Relaxed point defects in Ag2ZnSnS4 (I-4)

Each is one defect in a periodic cell, named by the atoms that it adds and removes. Nearby atoms may have rearranged, and its site needn't be the most stable one. Unless it was free, the lattice is the bulk crystal's, which may come from another functional.

S in place of one Zn atom (Ag12S25Sn6Zn5, charge +2), loosely relaxed in r2SCAN:
48
Lattice="2.9091 -8.7273 -5.4308 2.9091 8.7273 -5.4308 8.7273 -2.9091 5.4308" pbc="T T T"
Ag 5.859 -3.048 -8.235
Ag 5.788 2.707 -8.019
S 7.36 -1.514 -6.935
S 4.395 -4.517 -6.766
S 4.306 1.139 -6.479
Ag 2.936 -8.697 -5.412
Zn 5.79 -5.842 -5.438
Ag 8.824 -2.807 -5.414
S 5.499 -0.15 -5.389
Ag 2.825 3.054 -5.242
S 7.146 -4.366 -4.203
S 4.281 -1.399 -4.205
S 4.628 4.38 -4.211
S 4.538 -7.267 -4.065
S 13.001 -4.4 -4.11
S 10.39 -1.398 -4.016
S 7.277 1.592 -4.032
Sn 5.905 -8.785 -2.751
Sn 11.549 -3.072 -2.754
Ag 8.618 -5.878 -2.733
Sn 5.891 -2.946 -2.746
Ag 2.83 0.071 -2.672
Ag 8.783 0.099 -2.728
Sn 5.882 2.987 -2.673
S 4.3 -4.167 -1.433
S 7.302 -1.551 -1.398
S 4.336 1.643 -1.368
S 10.163 -10.035 -1.303
S 7.28 -7.454 -1.26
S 10.066 -4.276 -1.315
S 1.497 -1.561 -1.312
S 10.171 1.644 -1.3
S 7.349 4.297 -1.264
Ag 11.485 -5.984 -0.075
Ag 5.797 -5.708 -0.065
Ag 5.849 0.069 -0.054
Zn 8.766 -8.723 0.008
Zn 8.686 -2.883 -0.032
Zn 2.977 -2.838 -0.035
Zn 8.735 2.929 0.01
S 7.446 -4.333 1.3
S 4.336 -1.481 1.256
S 9.993 -1.464 1.291
S 7.411 1.521 1.312
S 10.07 -7.401 1.449
Sn 8.755 -5.797 2.713
Ag 5.865 -2.915 2.72
Sn 8.687 0.018 2.71

S in place of one Zn atom (Ag12S25Sn6Zn5, charge +1, atomic moments summing to 0.7 μB), loosely relaxed in r2SCAN:
48
Lattice="2.9091 -8.7273 -5.4308 2.9091 8.7273 -5.4308 8.7273 -2.9091 5.4308" pbc="T T T"
Ag 5.917 -2.869 -8.141
Ag 5.876 2.754 -7.99
S 7.576 -1.411 -6.978
S 4.393 -4.463 -6.795
S 4.379 0.979 -6.468
S 5.155 -0.803 -5.766
Zn 5.79 -5.767 -5.46
Ag 2.949 -8.675 -5.401
Ag 8.905 -2.847 -5.444
Ag 8.683 2.812 -5.375
Ag 2.955 2.986 -5.225
S 7.089 -4.228 -4.24
S 6.971 1.415 -4.222
S 4.588 -7.222 -4.102
S 12.963 -4.356 -4.094
S 4.607 4.461 -4.118
S 10.315 -1.343 -4.001
S 4.143 -1.374 -3.933
Sn 6.049 -8.696 -2.838
Ag 8.622 -5.697 -2.789
Ag 8.56 0.209 -2.765
Sn 11.526 -2.989 -2.731
Sn 5.805 -2.886 -2.719
Sn 5.935 2.946 -2.745
Sn 11.649 2.87 -2.678
Ag 2.746 0.294 -2.502
S 7.368 -1.612 -1.396
S 10.158 -10.035 -1.322
S 7.398 -7.38 -1.324
S 10.12 -4.284 -1.27
S 4.364 -4.21 -1.321
S 1.482 -1.587 -1.308
S 10.182 1.552 -1.27
S 4.397 1.727 -1.294
S 7.403 4.247 -1.311
Ag 5.992 0.095 -0.168
Zn 8.747 -8.743 0.001
Zn 8.687 -2.953 0.008
Zn 2.969 -2.845 -0.027
Zn 8.769 2.908 0.009
Ag 11.512 -6.012 0.063
S 4.413 -1.423 1.135
S 7.43 -4.418 1.309
S 9.945 -1.433 1.282
S 7.394 1.571 1.329
S 10.053 -7.472 1.496
Ag 5.843 -2.902 2.651
Sn 8.669 0.06 2.71

S in place of one Sn atom (Ag12S25Sn5Zn6, charge +2), loosely relaxed in r2SCAN:
48
Lattice="2.9091 -8.7273 -5.4308 2.9091 8.7273 -5.4308 8.7273 -2.9091 5.4308" pbc="T T T"
Ag 5.807 -2.814 -8.179
S 4.392 -4.489 -6.841
S 4.37 1.341 -6.783
S 7.246 -1.238 -6.729
Ag 8.833 -2.96 -5.589
Zn 5.662 -0.064 -5.488
Zn 5.786 -5.658 -5.424
Ag 2.928 -2.925 -5.428
Ag 8.659 2.848 -5.257
Ag 3.032 3.003 -5.298
S 4.589 -7.256 -4.257
S 12.869 -4.376 -4.198
S 10.284 -1.445 -4.189
S 7.199 -4.36 -4.145
S 4.501 -1.439 -4.05
S 6.918 1.613 -3.868
S 4.681 4.257 -3.899
Ag 2.966 -5.881 -2.802
Sn 5.827 -8.665 -2.722
Ag 8.719 -5.839 -2.667
Sn 5.854 -2.945 -2.701
Sn 11.583 -2.9 -2.732
Ag 2.858 -0.032 -2.665
Ag 8.771 -0.026 -2.674
S 5.843 2.889 -2.68
Ag 8.696 5.786 -2.714
S 4.495 1.802 -1.54
S 7.163 4.017 -1.505
S 10.101 -10.032 -1.338
S 7.232 -7.355 -1.253
S 4.369 -4.294 -1.324
S 10.158 -4.221 -1.309
S 7.292 -1.595 -1.307
S 10.211 1.55 -1.304
S 1.51 -1.686 -1.209
Ag 5.704 0.042 -0.104
Zn 8.703 -8.692 -0.02
Zn 3.02 -2.965 0.027
Zn 8.751 -2.907 0.004
Zn 8.767 2.763 0.032
S 10.047 -7.324 1.307
S 4.236 -1.454 1.332
S 10.061 -1.48 1.322
S 7.355 1.443 1.289
S 7.448 -4.344 1.355
Sn 8.786 -5.833 2.715
Sn 8.691 -0.029 2.692
Ag 8.705 -2.893 5.406

S in place of one Sn atom (Ag12S25Sn5Zn6, charge +1, atomic moments summing to 0.7 μB), loosely relaxed in r2SCAN:
48
Lattice="2.9091 -8.7273 -5.4308 2.9091 8.7273 -5.4308 8.7273 -2.9091 5.4308" pbc="T T T"
Ag 5.886 -2.782 -8.236
S 4.454 -4.512 -6.806
S 4.395 1.325 -6.769
S 7.242 -1.234 -6.686
Ag 8.786 -2.994 -5.562
Zn 5.874 -5.747 -5.461
Ag 2.952 -2.972 -5.422
Zn 5.734 0.005 -5.405
Ag 8.592 2.861 -5.306
S 4.328 4.56 -4.298
S 4.577 -7.244 -4.217
S 12.898 -4.371 -4.157
S 10.299 -1.478 -4.17
S 7.187 -4.397 -4.113
S 4.523 -1.456 -4.085
S 7.01 1.495 -3.808
Ag 2.981 -5.854 -2.754
Sn 5.809 -8.697 -2.718
Sn 5.842 -2.952 -2.699
Sn 11.611 -2.915 -2.71
Ag 8.788 -0.057 -2.685
Ag 3.034 0.122 -2.73
Ag 8.634 5.759 -2.717
Ag 8.711 -5.842 -2.631
S 5.879 2.798 -2.609
S 1.512 -1.493 -1.414
S 10.172 1.615 -1.353
S 4.611 1.653 -1.359
S 7.208 3.963 -1.408
S 10.089 -10.041 -1.344
S 4.318 -4.213 -1.307
S 10.176 -4.236 -1.282
S 7.325 -1.636 -1.313
S 7.217 -7.381 -1.247
Zn 2.839 -2.853 -0.066
Zn 8.702 -8.713 -0.013
Zn 8.737 -2.941 0.022
Ag 11.628 0.046 -0.017
Zn 8.744 2.811 0.046
Ag 5.857 -0.077 0.062
S 10.032 -7.329 1.318
S 7.387 -4.35 1.318
S 4.18 -1.485 1.325
S 10.042 -1.485 1.311
S 7.407 1.466 1.371
Sn 8.764 -5.787 2.685
Sn 8.735 -0.032 2.738
Ag 8.703 -2.894 5.4

Ag in place of one S atom (Ag13S23Sn6Zn6, charge +1), relaxed in r2SCAN:
48
Lattice="2.9091 -8.7273 -5.4308 2.9091 8.7273 -5.4308 8.7273 -2.9091 5.4308" pbc="T T T"
Ag 5.972 -2.907 -8.056
S 4.286 1.331 -6.809
S 4.404 -4.477 -6.731
S 7.335 -1.16 -6.544
Zn 5.377 -0.323 -5.732
Zn 5.889 -5.825 -5.542
Ag 8.721 -3.115 -5.497
Ag 14.503 -2.929 -5.386
Zn 11.655 -0.043 -5.386
Zn 5.784 5.837 -5.377
Ag 2.959 3.026 -5.335
Ag 7.525 1.024 -4.675
S 4.519 -7.209 -4.165
S 10.26 -1.495 -4.195
S 7.107 -4.423 -4.098
S 4.377 -1.438 -4.053
S 12.966 -4.446 -4.038
S 4.615 4.378 -4.027
Sn 6.08 2.657 -2.976
Sn 5.798 -8.68 -2.77
Sn 11.557 -2.958 -2.765
Ag 2.943 -5.823 -2.723
Sn 5.813 -2.899 -2.747
Ag 8.62 -5.845 -2.577
Ag 2.824 0.125 -2.625
Ag 8.654 5.848 -2.594
Ag 9.011 -0.183 -2.48
S 4.422 1.646 -1.419
S 7.292 4.118 -1.387
S 10.16 -10.007 -1.296
S 4.307 -4.173 -1.313
S 10.093 -4.189 -1.287
S 1.488 -1.582 -1.291
S 7.249 -1.544 -1.327
S 10.14 1.652 -1.285
S 7.207 -7.467 -1.188
Ag 6.128 -5.481 -0.256
Ag 11.551 -5.862 -0.009
Zn 8.713 -2.824 0.015
Ag 5.773 0.081 0.023
Zn 8.67 2.934 0.035
S 10.022 -1.399 1.306
S 9.989 -7.319 1.361
S 7.446 -4.219 1.411
S 4.217 -1.456 1.35
S 7.362 1.53 1.384
Sn 8.731 -5.784 2.744
Sn 8.714 0.054 2.732

Ag in place of one S atom (Ag13S23Sn6Zn6, charge -1), relaxed in r2SCAN:
48
Lattice="2.9091 -8.7273 -5.4308 2.9091 8.7273 -5.4308 8.7273 -2.9091 5.4308" pbc="T T T"
Ag 5.762 -3.208 -8.35
Ag 5.797 2.8 -8.177
S 7.188 -1.432 -7.058
S 4.343 -4.533 -6.709
S 4.491 1.295 -6.633
Zn 5.747 -0.304 -5.723
Zn 5.889 -5.811 -5.509
Ag 8.86 -2.795 -5.511
Ag 14.386 -2.955 -5.356
Zn 5.804 5.798 -5.438
Ag 2.923 -2.937 -5.309
Ag 2.929 2.728 -5.255
S 9.458 -0.608 -4.5
S 4.493 -7.227 -4.264
S 7.172 -4.315 -4.224
Ag 7.705 1.019 -4.171
S 4.583 -1.403 -4.064
S 4.664 4.284 -4.125
S 12.928 -4.43 -3.968
Sn 6.101 2.709 -2.891
Sn 5.77 -8.699 -2.849
Ag 8.957 -5.537 -2.827
Sn 11.467 -2.656 -2.825
Sn 5.886 -2.941 -2.73
Ag 2.942 0.03 -2.659
Sn 11.642 2.861 -2.631
Ag 8.602 5.858 -2.559
Ag 9.189 -0.364 -2.048
S 7.336 -7.233 -1.711
S 4.319 -4.225 -1.384
S 4.4 1.667 -1.404
S 1.482 -1.584 -1.298
S 9.983 -9.945 -1.179
S 10.228 -4.205 -1.155
S 7.269 -1.696 -1.168
S 7.258 4.167 -1.243
S 10.252 1.636 -1.081
Ag 6.108 -5.621 -0.279
Zn 8.442 -8.495 -0.069
Ag 5.753 0.064 -0.023
Zn 8.712 -3.062 0.108
Zn 8.741 2.999 0.104
S 9.943 -7.353 1.342
S 4.225 -1.494 1.283
S 7.415 1.456 1.308
S 9.915 -1.531 1.446
S 7.333 -4.368 1.49
Sn 8.612 -0.009 2.81

Ag in place of one S atom (Ag13S23Sn6Zn6, charge -3), loosely relaxed in r2SCAN:
48
Lattice="2.9091 -8.7273 -5.4308 2.9091 8.7273 -5.4308 8.7273 -2.9091 5.4308" pbc="T T T"
Ag 5.514 -2.757 -8.265
S 7.319 -1.489 -6.919
S 4.363 -4.528 -6.746
S 4.777 1.476 -6.695
Zn 5.605 -0.443 -5.937
Zn 5.807 -5.772 -5.355
Ag 3.099 2.822 -5.335
Ag 8.53 -3.269 -5.205
Zn 5.765 5.489 -5.227
Ag 6.834 1.833 -5.11
S 9.925 -1.225 -4.681
S 4.347 -1.277 -4.336
S 4.438 -7.314 -4.206
S 6.65 -4.177 -3.955
S 12.691 -4.138 -4.03
S 4.413 4.35 -3.768
Ag 8.636 -5.313 -2.979
Ag 3.028 -5.594 -2.903
Sn 5.8 -8.766 -2.836
Ag 9.173 0.026 -2.682
Sn 5.96 2.626 -2.715
Sn 11.686 2.917 -2.66
Sn 11.282 -2.402 -2.573
Ag 3.044 0.115 -2.64
Ag 8.573 5.855 -2.584
Sn 5.387 -2.52 -2.303
S 7.479 -7.379 -1.757
S 7.602 -1.479 -1.39
S 10.213 -10.055 -1.327
S 1.655 -1.738 -1.289
S 7.224 4.191 -1.252
S 10.095 -4.32 -1.242
S 10.228 1.684 -1.171
S 4.372 1.608 -1.097
S 4.299 -4.674 -0.89
Ag 6.494 -5.723 -0.283
Zn 8.63 -8.734 -0.221
Zn 8.765 -2.917 -0.018
Ag 5.988 -0.1 -0.043
Ag 11.618 5.559 0.007
Ag 11.591 -5.93 0.081
Zn 8.721 3.043 0.088
S 4.205 -1.544 1.222
S 9.878 -7.384 1.295
S 10.076 -1.494 1.366
S 7.416 1.55 1.362
S 7.441 -4.249 1.481
Sn 8.726 0.019 2.68

Ag in place of one Zn atom (Ag13S24Sn6Zn5, charge -1), relaxed in r2SCAN:
48
Lattice="2.9091 -8.7273 -5.4308 2.9091 8.7273 -5.4308 8.7273 -2.9091 5.4308" pbc="T T T"
Ag 5.806 0.009 -10.831
Ag 5.812 -2.948 -8.194
S 7.293 -1.376 -6.889
S 4.307 1.409 -6.853
S 4.388 -4.514 -6.76
Zn 11.595 0.001 -5.456
Zn 5.826 -5.812 -5.439
Ag 8.661 -2.91 -5.45
Ag 5.796 -0.001 -5.414
Ag 8.784 2.894 -5.37
Zn 5.844 5.781 -5.424
S 10.271 -1.423 -4.174
S 4.543 -7.256 -4.14
S 7.102 -4.393 -4.105
S 12.92 -4.372 -4.099
S 4.545 4.356 -4.121
S 4.397 -1.512 -3.994
S 7.24 1.469 -3.996
Sn 5.845 -8.783 -2.771
Ag 2.923 -5.812 -2.765
Ag 8.727 -5.804 -2.711
Sn 5.763 -2.946 -2.691
Sn 11.606 -2.848 -2.746
Ag 8.773 -0.036 -2.65
Sn 5.89 2.921 -2.704
Sn 11.643 2.901 -2.699
Ag 8.718 5.819 -2.713
Ag 2.873 0.01 -2.644
S 7.296 -7.432 -1.363
S 10.146 -10.022 -1.319
S 4.335 -4.296 -1.275
S 10.164 -4.206 -1.335
S 7.303 -1.656 -1.319
S 1.472 -1.633 -1.27
S 4.345 1.644 -1.333
S 10.148 1.636 -1.284
S 7.313 4.258 -1.272
Ag 5.857 0.033 -0.068
Ag 11.629 -5.839 0.008
Zn 8.75 -2.922 -0.008
Ag 11.617 0.001 0.005
Zn 8.726 2.942 0.011
S 4.282 -1.488 1.239
S 9.99 -7.306 1.296
S 7.456 -4.318 1.342
S 10.031 -1.486 1.331
S 7.426 1.488 1.31
Sn 8.72 0.002 2.71

Ag in place of one Sn atom (Ag13S24Sn5Zn6, charge -3), relaxed in r2SCAN:
48
Lattice="2.9091 -8.7273 -5.4308 2.9091 8.7273 -5.4308 8.7273 -2.9091 5.4308" pbc="T T T"
Ag 5.822 -0.031 -10.829
Ag 5.931 -3.072 -8.196
Sn 8.733 -0.066 -8.14
Ag 5.759 2.954 -8.038
S 7.26 -1.389 -6.769
S 4.396 -4.535 -6.693
S 4.385 1.257 -6.71
Ag 8.687 2.873 -5.453
Zn 5.81 -5.961 -5.411
Ag 8.781 -2.956 -5.402
Ag 2.915 -2.88 -5.43
Zn 5.953 0.008 -5.424
Ag 2.92 2.96 -5.447
Zn 5.676 5.838 -5.421
S 7.16 1.407 -4.204
S 4.507 4.382 -4.228
S 7.065 -4.391 -4.119
S 4.524 -1.404 -4.144
S 10.367 -1.392 -4.069
S 4.444 -7.261 -3.991
S 13.016 -4.449 -4.024
Ag 8.741 -5.805 -2.795
Ag 8.604 0.016 -2.799
Sn 5.792 -2.891 -2.727
Sn 11.684 -2.913 -2.738
Ag 2.974 0.087 -2.678
Ag 5.844 2.913 -2.666
Sn 11.58 2.911 -2.726
Ag 8.707 5.773 -2.632
S 7.352 -7.451 -1.376
S 10.141 -4.193 -1.352
S 1.457 -1.546 -1.43
S 10.097 1.601 -1.367
S 10.188 -10.03 -1.331
S 4.317 -4.144 -1.304
S 7.282 -1.6 -1.311
S 4.282 1.577 -1.238
S 7.367 4.267 -1.232
Zn 8.741 -8.743 -0.015
Zn 8.711 -2.897 -0.019
Ag 5.78 0.059 0.01
Zn 8.74 3.007 -0.033
S 10.022 -7.285 1.308
S 7.407 -4.339 1.26
S 4.203 -1.521 1.309
S 10.03 -1.476 1.28
S 7.483 1.474 1.303
Sn 8.772 0.015 2.713

Ag in place of one Sn atom (Ag13S24Sn5Zn6, charge -2, atomic moments summing to 0.8 μB), relaxed in r2SCAN:
48
Lattice="2.9091 -8.7273 -5.4308 2.9091 8.7273 -5.4308 8.7273 -2.9091 5.4308" pbc="T T T"
Ag 5.818 -0.017 -10.841
Ag 5.942 -3.073 -8.195
Sn 8.724 -0.052 -8.14
Ag 5.769 2.948 -8.054
S 4.409 -4.54 -6.706
S 7.255 -1.375 -6.75
S 4.372 1.277 -6.713
Ag 8.707 2.871 -5.466
Zn 5.82 -5.952 -5.408
Ag 8.79 -2.972 -5.42
Ag 2.924 -2.895 -5.433
Zn 5.914 0.015 -5.424
Zn 5.727 5.818 -5.422
S 7.143 1.441 -4.202
S 4.52 4.34 -4.231
S 7.08 -4.392 -4.121
S 4.516 -1.401 -4.132
S 10.347 -1.408 -4.082
S 4.449 -7.258 -4.008
S 13.029 -4.435 -4.014
Ag 8.738 -5.816 -2.787
Ag 8.635 0.05 -2.802
Sn 5.805 -2.89 -2.733
Sn 11.667 -2.917 -2.721
Ag 2.937 0.067 -2.655
Ag 5.84 2.922 -2.697
Sn 11.593 2.912 -2.731
Ag 8.706 5.783 -2.645
S 7.341 -7.449 -1.365
S 1.46 -1.582 -1.382
S 10.179 -10.027 -1.328
S 4.336 -4.161 -1.31
S 10.138 -4.206 -1.34
S 7.29 -1.582 -1.325
S 4.279 1.583 -1.264
S 10.097 1.618 -1.348
S 7.377 4.248 -1.253
Zn 8.736 -8.742 -0.011
Zn 8.709 -2.894 -0.021
Ag 5.766 0.058 -0.006
Ag 11.603 0.056 -0.023
Zn 8.743 3.014 0.002
S 10.023 -7.292 1.311
S 7.411 -4.332 1.275
S 4.206 -1.511 1.313
S 10.03 -1.489 1.298
S 7.473 1.473 1.296
Sn 8.761 0.014 2.713

Zn in place of one S atom (Ag12S23Sn6Zn7, charge +2), loosely relaxed in r2SCAN:
48
Lattice="2.9091 -8.7273 -5.4308 2.9091 8.7273 -5.4308 8.7273 -2.9091 5.4308" pbc="T T T"
Ag 5.792 -2.991 -8.169
Ag 5.87 2.816 -8.176
S 4.327 -4.515 -6.78
S 7.314 -1.434 -6.813
S 4.386 1.219 -6.812
Zn 5.509 -0.517 -5.881
Zn 5.807 -5.837 -5.575
Zn 5.78 5.768 -5.438
Ag 8.638 -2.915 -5.245
Ag 3.071 2.587 -5.151
S 4.523 -7.265 -4.201
S 4.463 4.369 -4.161
S 7.078 -4.481 -4.137
S 12.944 -4.416 -4.105
S 4.44 -1.438 -4.116
S 10.32 -1.44 -4.146
Sn 5.92 2.692 -3.058
Zn 8.587 3.112 -2.863
Sn 5.784 -8.756 -2.807
Sn 5.772 -2.974 -2.792
Sn 11.565 -2.968 -2.758
Ag 8.616 -5.912 -2.665
Ag 2.891 0.119 -2.747
Ag 8.601 5.922 -2.601
Ag 9.013 -0.3 -2.381
S 4.364 1.666 -1.451
S 9.964 1.791 -1.478
S 7.163 -1.583 -1.357
S 10.16 -10.054 -1.307
S 7.224 -7.523 -1.284
S 4.304 -4.26 -1.332
S 10.057 -4.248 -1.346
S 1.551 -1.576 -1.343
S 7.176 4.232 -1.302
Ag 6.039 -5.65 -0.226
Zn 8.66 -2.845 -0.151
Ag 5.669 0.052 -0.058
Zn 8.739 -8.765 -0.029
Ag 11.573 -5.824 -0.023
Ag 11.637 5.774 -0.014
Zn 8.557 3.013 0.159
S 10.066 -7.387 1.31
S 4.201 -1.517 1.265
S 9.9 -1.521 1.28
S 7.313 1.456 1.292
S 7.427 -4.351 1.406
Sn 8.9 -5.85 2.708
Sn 8.657 0.015 2.686

Zn in place of one S atom (Ag12S23Sn6Zn7, charge +4), relaxed in r2SCAN:
48
Lattice="2.9091 -8.7273 -5.4308 2.9091 8.7273 -5.4308 8.7273 -2.9091 5.4308" pbc="T T T"
Ag 5.699 -3.026 -8.219
Sn 8.668 -0.047 -8.194
Ag 5.837 2.802 -8.164
S 7.264 -1.524 -6.853
S 4.34 -4.551 -6.796
S 4.421 1.193 -6.827
Zn 5.506 -0.555 -5.855
Zn 5.795 5.731 -5.453
Zn 5.72 -5.809 -5.429
Ag 2.997 8.607 -5.446
Ag 8.672 -2.861 -5.24
Ag 3.145 2.544 -5.172
S 12.95 -4.435 -4.192
S 10.368 -1.456 -4.155
S 4.464 -7.288 -4.147
S 7.079 -4.436 -4.132
S 4.399 -1.417 -4.094
S 4.433 4.352 -4.14
Sn 5.737 -2.951 -2.774
Sn 11.597 -3.007 -2.777
Sn 5.731 2.779 -2.799
Ag 2.813 0.077 -2.738
Zn 8.782 3.489 -2.747
Ag 8.572 -5.898 -2.643
Ag 8.462 6.193 -2.484
Ag 8.982 -0.34 -2.439
S 9.919 1.798 -1.625
S 10.072 -4.254 -1.371
S 1.548 -1.647 -1.356
S 7.145 -1.551 -1.367
S 10.233 -10.105 -1.276
S 7.241 -7.568 -1.277
S 4.301 -4.304 -1.332
S 4.227 1.602 -1.327
S 7.162 4.223 -1.276
Ag 6.188 -5.559 -0.361
Zn 8.701 -2.785 -0.214
Ag 11.633 -5.826 -0.085
Zn 8.785 -8.787 -0.045
Ag 5.679 0.032 -0.037
Zn 8.612 2.875 0.167
S 10.144 -7.408 1.244
S 4.141 -1.507 1.236
S 9.949 -1.494 1.23
S 7.282 1.442 1.322
S 7.509 -4.316 1.35
Sn 8.938 -5.883 2.617
Sn 8.655 -0.022 2.66

Zn in place of one S atom (Ag12S23Sn6Zn7, charge -2), loosely relaxed in r2SCAN:
48
Lattice="2.9091 -8.7273 -5.4308 2.9091 8.7273 -5.4308 8.7273 -2.9091 5.4308" pbc="T T T"
Sn 8.703 -0.118 -8.253
Ag 5.449 -3.06 -8.163
Ag 5.778 2.974 -8.118
S 7.196 -1.526 -7.044
S 4.296 1.289 -6.868
S 4.22 -4.555 -6.587
Zn 6.016 -0.069 -5.693
Zn 5.83 -5.753 -5.335
Ag 8.411 -2.924 -5.328
Ag 2.878 -2.743 -5.348
Zn 5.689 5.577 -5.214
Zn 6.945 1.929 -5.035
S 4.553 -1.205 -4.376
S 10.251 -1.451 -4.276
S 4.487 -7.243 -4.074
S 12.907 -4.327 -4.143
S 6.856 -4.249 -3.954
S 4.303 4.327 -3.893
Ag 8.544 -5.68 -2.806
Sn 11.525 -2.883 -2.776
Ag 3.097 0.065 -2.743
Sn 5.95 2.797 -2.692
Ag 8.586 5.777 -2.686
Sn 5.391 -2.67 -2.473
Ag 9.271 -0.114 -2.437
S 7.429 -7.619 -1.479
S 10.19 -10.128 -1.356
S 10.046 -4.189 -1.369
S 7.444 -1.409 -1.431
S 1.669 -1.672 -1.334
S 10.162 1.821 -1.302
S 4.296 1.677 -1.198
S 7.176 4.36 -1.162
S 4.128 -4.819 -0.695
Ag 6.488 -5.642 -0.46
Zn 8.722 -2.724 -0.071
Ag 5.872 0.024 -0.1
Ag 11.634 0.031 -0.08
Zn 8.808 -8.823 -0.019
Ag 0.127 -0.077 -0.044
Zn 8.607 3.039 0.018
S 4.22 -1.537 1.178
S 10.008 -7.282 1.289
S 7.479 -4.205 1.329
S 10.077 -1.452 1.358
S 7.402 1.538 1.363
Sn 8.797 -5.717 2.699
Sn 8.714 0.007 2.709

Zn in place of one S atom (Ag12S23Sn6Zn7, charge -4), loosely relaxed in r2SCAN:
48
Lattice="2.9091 -8.7273 -5.4308 2.9091 8.7273 -5.4308 8.7273 -2.9091 5.4308" pbc="T T T"
Sn 8.732 -0.068 -8.203
Ag 5.283 -2.705 -8
Ag 5.547 2.89 -7.94
S 7.294 -1.515 -6.914
S 4.244 -4.566 -6.615
S 4.793 1.301 -6.082
S 7.025 3.927 -6.044
Ag 2.984 8.601 -5.459
Ag 2.917 -2.674 -5.412
Zn 5.741 -5.817 -5.261
Ag 8.665 -3.052 -5.253
Ag 9.214 2.514 -5.312
Zn 6.309 -0.359 -5.205
Zn 5.607 5.546 -5.224
Zn 6.722 1.981 -4.836
S 10.177 -1.286 -4.375
S 12.8 -4.339 -4.289
S 4.64 -1.42 -4.068
S 4.381 -7.265 -3.998
S 6.915 -4.291 -4.024
S 4.086 4.584 -3.822
Ag 8.349 0.398 -3.586
Ag 8.833 -5.488 -2.949
Ag 8.619 5.737 -2.802
Sn 11.805 -2.483 -2.732
Ag 3.027 0.019 -2.735
Sn 5.629 2.895 -2.73
Sn 5.687 -2.84 -2.225
S 7.53 -7.444 -1.686
S 7.654 -1.267 -1.56
S 10.068 1.55 -1.573
S 10.18 -10.124 -1.414
S 10.207 -4.088 -1.402
S 1.585 -1.734 -1.373
S 7.217 4.23 -1.314
S 4.219 1.615 -1.114
Zn 8.832 -2.713 -0.19
Zn 8.726 2.898 -0.155
Zn 8.717 -8.77 -0.148
Ag 5.919 -0.095 -0.149
Ag 11.693 0.151 -0.126
S 10.074 -7.339 1.249
S 7.524 -4.253 1.22
S 4.156 -1.529 1.162
S 10.119 -1.43 1.326
S 7.439 1.487 1.272
Sn 8.748 -5.823 2.63
Sn 8.724 0.001 2.676

Zn in place of one S atom (Ag12S23Sn6Zn7, charge +3, atomic moments summing to 0.8 μB), relaxed in r2SCAN:
48
Lattice="2.9091 -8.7273 -5.4308 2.9091 8.7273 -5.4308 8.7273 -2.9091 5.4308" pbc="T T T"
Ag 5.747 -3.029 -8.201
Ag 5.855 2.817 -8.154
S 7.274 -1.481 -6.857
S 4.328 -4.542 -6.801
S 4.4 1.204 -6.821
Zn 5.498 -0.542 -5.866
Zn 5.772 -5.829 -5.515
Zn 5.778 5.752 -5.435
Ag 2.977 8.615 -5.447
Ag 8.653 -2.872 -5.272
Ag 3.145 2.546 -5.131
S 4.48 -7.259 -4.177
S 10.345 -1.448 -4.155
S 7.077 -4.445 -4.148
S 12.944 -4.43 -4.148
S 4.41 -1.429 -4.105
S 4.462 4.356 -4.134
Sn 5.854 2.64 -2.988
Sn 5.759 -8.749 -2.799
Sn 5.749 -2.96 -2.783
Sn 11.578 -2.99 -2.771
Ag 2.855 0.118 -2.743
Zn 8.748 3.431 -2.739
Ag 8.571 -5.887 -2.645
Ag 9 -0.319 -2.408
Ag 8.352 6.142 -2.386
S 9.944 1.802 -1.56
S 10.065 -4.248 -1.357
S 1.562 -1.62 -1.369
S 7.155 -1.568 -1.365
S 4.295 1.636 -1.387
S 10.202 -10.112 -1.295
S 7.239 -7.566 -1.286
S 4.308 -4.28 -1.322
S 7.14 4.174 -1.278
Ag 6.167 -5.576 -0.349
Zn 8.682 -2.808 -0.18
Ag 11.609 -5.831 -0.069
Ag 5.686 0.05 -0.062
Zn 8.779 -8.791 -0.042
Zn 8.579 2.924 0.183
S 4.165 -1.495 1.241
S 9.927 -1.497 1.246
S 10.126 -7.414 1.264
S 7.278 1.445 1.326
S 7.49 -4.341 1.373
Sn 8.933 -5.884 2.649
Sn 8.644 -0.015 2.668

Zn in place of one S atom (Ag12S23Sn6Zn7, charge -1, atomic moments summing to 0.6 μB), loosely relaxed in r2SCAN:
48
Lattice="2.9091 -8.7273 -5.4308 2.9091 8.7273 -5.4308 8.7273 -2.9091 5.4308" pbc="T T T"
Ag 5.576 -2.993 -8.112
S 7.23 -1.407 -6.944
S 4.245 1.356 -6.924
S 4.256 -4.517 -6.607
Zn 5.821 -0.027 -5.794
Zn 5.845 -5.731 -5.36
Ag 8.471 -2.946 -5.356
Ag 2.925 2.959 -5.423
Ag 2.957 -2.685 -5.335
Zn 5.731 5.546 -5.29
Zn 6.813 2.031 -5.014
S 10.26 -1.448 -4.263
S 4.591 -1.14 -4.275
S 4.507 -7.252 -4.136
S 12.932 -4.347 -4.13
S 6.901 -4.247 -3.97
S 4.377 4.346 -3.876
Sn 5.817 -8.825 -2.866
Ag 2.833 -5.784 -2.851
Ag 8.548 -5.697 -2.769
Sn 11.509 -2.926 -2.797
Ag 3.009 0.071 -2.709
Ag 8.593 5.8 -2.668
Sn 5.924 2.772 -2.637
Sn 5.439 -2.73 -2.483
Ag 9.214 -0.129 -2.435
S 7.401 -7.616 -1.462
S 7.406 -1.44 -1.41
S 10.196 -10.121 -1.346
S 10.058 -4.196 -1.345
S 1.661 -1.704 -1.339
S 10.164 1.773 -1.289
S 4.299 1.643 -1.186
S 7.211 4.307 -1.183
S 4.129 -4.869 -0.854
Ag 6.474 -5.677 -0.373
Zn 8.699 -2.754 -0.051
Ag 0.12 -0.101 -0.072
Ag 5.869 0.008 -0.051
Zn 8.811 -8.818 -0.023
Zn 8.632 2.998 0.044
S 10.005 -7.233 1.226
S 4.217 -1.57 1.174
S 7.46 -4.211 1.361
S 10.055 -1.45 1.356
S 7.393 1.531 1.379
Sn 8.781 -5.747 2.702
Sn 8.72 0.021 2.726
